V3Mn5Co3Zn (P3m1)

V3Mn5Co3Zn was built from Nb3Mn5Co3Al (P3m1; itself a constructed crystal) by replacing Al by Zn, then replacing Nb by V.

The geometry is from PBEsol (our DFT code, 420 eV cutoff) under symmetry constraints. Values from the machine-learned potential SevenNet-l3i5 follow a separate relaxation.

Computing times, on virtual CPUs of a shared AMD EPYC server
Method | k-points | One run
PBEsol (our DFT code) | 8×8×4 | 2 min on 1 CPU
r2SCAN (VASP) | 8×8×4 | not given
SevenNet-l3i5 | n/a | under 1 s on 1 CPU
PBEsol+DMFT (w2dynamics) | 8×8×4 | not given
One run is the wall time to compute the 12-atom cell from scratch, at fixed geometry with those k-points, plus any analysis of its bands, orbitals and charges, which differs between methods. DMFT's k-points and times are for primitive cells, which can have fewer atoms, and one run covers its bands and all the iterations of its loop.

The formation energy's elemental references include antiferromagnetic fcc Mn. The density of states is a broadened average over interpolated bands, and can be 20% or more from the value at the Fermi level itself. The spins were started parallel, and another order may lie lower.

Property | PBEsol | SevenNet-l3i5
Formation energy (eV/atom) | −0.103 | −0.106
Spin moment per atom (μB) | 0.08 | n/a
Volume per atom (Å³) | 11.27 | 11.76
Bulk modulus (GPa) | n/a | 193
Density of states within 0.4 eV of E_F (states/eV per atom) | 1.24 | n/a

It has no band gap in PBEsol, and the states at the Fermi level are mainly Mn d, Co d and V d. The hybrid HSE06 in our DFT code has no result, as its electronic state failed the program's own checks. The hybrid HSE12s in our DFT code has no result, as its electronic state failed the program's own checks. Dynamical mean-field theory (PBEsol+DMFT in w2dynamics; U = 7.3 eV and J = 0.88 eV on Co d; U = 6 eV and J = 0.76 eV on Mn d; U = 4.9 eV and J = 0.64 eV on V d) describes the paramagnet at 600 K. Such results depend on U and J. The paramagnet is a Fermi liquid. It has a mass enhancement of 1.5 and no large unscreened d moment.

At 0 K, SevenNet-l3i5 finds no imaginary vibration in a supercell of 48 atoms.

data_V3Mn5Co3Zn
_symmetry_space_group_name_H-M 'P3m1'
_symmetry_Int_Tables_number 156
_cell_length_a 4.583
_cell_length_b 4.583
_cell_length_c 7.433
_cell_angle_alpha 90
_cell_angle_beta 90
_cell_angle_gamma 120
loop_
_atom_site_label
_atom_site_fract_x
_atom_site_fract_y
_atom_site_fract_z
Zn1 0.3333 0.6667 0.877
Mn1 0.6667 0.3333 0.431
Mn2 0.6667 0.3333 0.9345
Mn3 0.3177 0.1588 0.6859
Co1 0.0083 0.5041 0.1886
V1 0 0 0.003
V2 0 0 0.3654
V3 0.3333 0.6667 0.5068